Relaxed structures: MgV2O2F8

In MgV2O2F8, a fraction x of the V atoms was replaced by Nb. Every composition used one cell of 13 atoms with 2 of these sites, and the atoms and the lattice relaxed.

MgV2O2F8 (C2/m), relaxed in LDA (VASP):
{"group": "C2/m", "cell": {"a": 8.348, "b": 6.355, "c": 7.246, "beta": 117.6}, "sites": [["F", "4i", 0.0521, 0.5, 0.8642], ["F", "4i", 0.1104, 0, 0.8141], ["F", "8j", 0.1692, 0.2184, 0.1677], ["Mg", "2a", 0, 0, 0], ["O", "4i", 0.2303, 0, 0.533], ["V", "4i", 0.1886, 0.5, 0.223]]}

MgV2O2F8 (C2/m), relaxed in SCAN+rVV10 (VASP):
{"group": "C2/m", "cell": {"a": 8.437, "b": 6.379, "c": 7.426, "beta": 118.06}, "sites": [["F", "4i", 0.047, 0.5, 0.8625], ["F", "4i", 0.1107, 0, 0.8194], ["F", "8j", 0.171, 0.2182, 0.1665], ["Mg", "2a", 0, 0, 0], ["O", "4i", 0.2234, 0, 0.539], ["V", "4i", 0.1924, 0.5, 0.2224]]}

MgV2O2F8 (C2/m), relaxed in HSE06+D3(BJ) (our DFT code):
{"group": "C2/m", "cell": {"a": 8.475, "b": 6.385, "c": 7.541, "beta": 116.81}, "sites": [["F", "4i", 0.0439, 0.5, 0.8578], ["F", "4i", 0.1172, 0, 0.8236], ["F", "8j", 0.1677, 0.2198, 0.1659], ["Mg", "2a", 0, 0, 0], ["O", "4i", 0.2311, 0, 0.5509], ["V", "4i", 0.1891, 0.5, 0.2222]]}

MgV2O2F8 (C2/m), relaxed in LDA+U (SIESTA):
{"group": "C2/m", "cell": {"a": 8.268, "b": 6.384, "c": 7.13, "beta": 116.46}, "sites": [["F", "4i", 0.0585, 0.5, 0.8671], ["F", "4i", 0.1062, 0, 0.8014], ["F", "8j", 0.1701, 0.2192, 0.1694], ["Mg", "2a", 0, 0, 0], ["O", "4i", 0.2446, 0, 0.5308], ["V", "4i", 0.1842, 0.5, 0.2256]]}

MgNbVO2F8 (Cm), relaxed in rVV10 (our DFT code) (doubtful: two programs disagree under rVV10):
{"group": "Cm", "cell": {"a": 8.805, "b": 6.602, "c": 7.604, "beta": 117.5}, "sites": [["F", "2a", 0.0541, 0.5, 0.8597], ["F", "2a", 0.1069, 0, 0.8275], ["F", "2a", 0.3843, 0.5, 0.1828], ["F", "2a", 0.4588, 0, 0.139], ["F", "4b", 0.168, 0.2237, 0.1648], ["F", "4b", 0.3349, 0.2929, 0.8391], ["Mg", "2a", 0.0036, 0, 0.0132], ["Nb", "2a", 0.3074, 0, 0.7744], ["O", "2a", 0.2171, 0, 0.5214], ["O", "2a", 0.2703, 0.5, 0.4532], ["V", "2a", 0.1917, 0.5, 0.221]]}

MgNbVO2F8 (Cm), relaxed in LDA (VASP):
{"group": "Cm", "cell": {"a": 8.657, "b": 6.499, "c": 7.317, "beta": 118.09}, "sites": [["F", "2a", 0.0581, 0.5, 0.8656], ["F", "2a", 0.1033, 0, 0.8242], ["F", "2a", 0.3852, 0.5, 0.1853], ["F", "2a", 0.457, 0, 0.1385], ["F", "4b", 0.1678, 0.2245, 0.1642], ["F", "4b", 0.3353, 0.2945, 0.8392], ["Mg", "2a", 0.0052, 0, 0.0167], ["Nb", "2a", 0.3063, 0, 0.7732], ["O", "2a", 0.2148, 0, 0.5071], ["O", "2a", 0.2726, 0.5, 0.4626], ["V", "2a", 0.1913, 0.5, 0.2198]]}

MgNbVO2F8 (Cm), relaxed in r2SCAN+rVV10 (our DFT code):
{"group": "Cm", "cell": {"a": 8.69, "b": 6.525, "c": 7.542, "beta": 117.61}, "sites": [["F", "2a", 0.0558, 0.5, 0.8652], ["F", "2a", 0.1066, 0, 0.8279], ["F", "2a", 0.3838, 0.5, 0.1816], ["F", "2a", 0.4577, 0, 0.1365], ["F", "4b", 0.1676, 0.2243, 0.1633], ["F", "4b", 0.3352, 0.2926, 0.8406], ["Mg", "2a", 0.0039, 0, 0.0137], ["Nb", "2a", 0.3074, 0, 0.7757], ["O", "2a", 0.2188, 0, 0.5234], ["O", "2a", 0.2692, 0.5, 0.4497], ["V", "2a", 0.1909, 0.5, 0.2185]]}

MgNbVO2F8 (Cm), relaxed in SCAN+rVV10 (VASP):
{"group": "Cm", "cell": {"a": 8.667, "b": 6.506, "c": 7.485, "beta": 117.85}, "sites": [["F", "2a", 0.0565, 0.5, 0.8671], ["F", "2a", 0.1047, 0, 0.8261], ["F", "2a", 0.3858, 0.5, 0.1825], ["F", "2a", 0.4568, 0, 0.1369], ["F", "4b", 0.1679, 0.2231, 0.163], ["F", "4b", 0.3347, 0.293, 0.8402], ["Mg", "2a", 0.0038, 0, 0.0134], ["Nb", "2a", 0.3062, 0, 0.7749], ["O", "2a", 0.2178, 0, 0.5201], ["O", "2a", 0.2714, 0.5, 0.4543], ["V", "2a", 0.1917, 0.5, 0.2183]]}

MgNbVO2F8 (Cm), relaxed in HSE06+D3(BJ) (our DFT code):
{"group": "Cm", "cell": {"a": 8.711, "b": 6.524, "c": 7.61, "beta": 117.39}, "sites": [["F", "2a", 0.0528, 0.5, 0.8614], ["F", "2a", 0.1098, 0, 0.8318], ["F", "2a", 0.3815, 0.5, 0.1792], ["F", "2a", 0.4601, 0, 0.1365], ["F", "4b", 0.1671, 0.2252, 0.1639], ["F", "4b", 0.3365, 0.2917, 0.8405], ["Mg", "2a", 0.0038, 0, 0.0136], ["Nb", "2a", 0.3076, 0, 0.7766], ["O", "2a", 0.218, 0, 0.5292], ["O", "2a", 0.268, 0.5, 0.4441], ["V", "2a", 0.1912, 0.5, 0.2187]]}

MgNbVO2F8 (Cm), relaxed in LDA+U (SIESTA):
{"group": "Cm", "cell": {"a": 8.56, "b": 6.506, "c": 7.207, "beta": 117.31}, "sites": [["F", "2a", 0.0486, 0.5, 0.8639], ["F", "2a", 0.1095, 0, 0.8021], ["F", "2a", 0.3997, 0.5, 0.1871], ["F", "2a", 0.4384, 0, 0.1331], ["F", "4b", 0.1673, 0.2078, 0.1628], ["F", "4b", 0.3297, 0.2751, 0.8353], ["Mg", "2a", 0.4953, 0.5, 0.984], ["Nb", "2a", 0.1903, 0.5, 0.2288], ["O", "2a", 0.2383, 0, 0.5339], ["O", "2a", 0.2742, 0.5, 0.494], ["V", "2a", 0.3116, 0, 0.7769]]}

MgNb2O2F8 (C2/m), relaxed in rVV10 (our DFT code) (doubtful: two programs disagree under rVV10):
{"group": "C2/m", "cell": {"a": 9.014, "b": 6.714, "c": 7.756, "beta": 118.0}, "sites": [["F", "4i", 0.0492, 0.5, 0.8649], ["F", "4i", 0.1065, 0, 0.8247], ["F", "8j", 0.1651, 0.2111, 0.1598], ["Mg", "2a", 0, 0, 0], ["Nb", "4i", 0.196, 0.5, 0.2224], ["O", "4i", 0.2168, 0, 0.5291]]}

MgNb2O2F8 (C2/m), relaxed in HSE06+D3(BJ) (our DFT code):
{"group": "C2/m", "cell": {"a": 8.913, "b": 6.639, "c": 7.751, "beta": 117.96}, "sites": [["F", "4i", 0.0485, 0.5, 0.8676], ["F", "4i", 0.1091, 0, 0.8282], ["F", "8j", 0.1639, 0.2125, 0.1589], ["Mg", "2a", 0, 0, 0], ["Nb", "4i", 0.1957, 0.5, 0.2209], ["O", "4i", 0.2181, 0, 0.5357]]}

MgNb2O2F8 (C2/m), relaxed in LDA+U (SIESTA):
{"group": "C2/m", "cell": {"a": 8.753, "b": 6.6, "c": 7.347, "beta": 117.28}, "sites": [["F", "4i", 0.0559, 0.5, 0.8674], ["F", "4i", 0.1011, 0, 0.8099], ["F", "8j", 0.1669, 0.2121, 0.1593], ["Mg", "2a", 0, 0, 0], ["Nb", "4i", 0.1923, 0.5, 0.2261], ["O", "4i", 0.2275, 0, 0.5144]]}
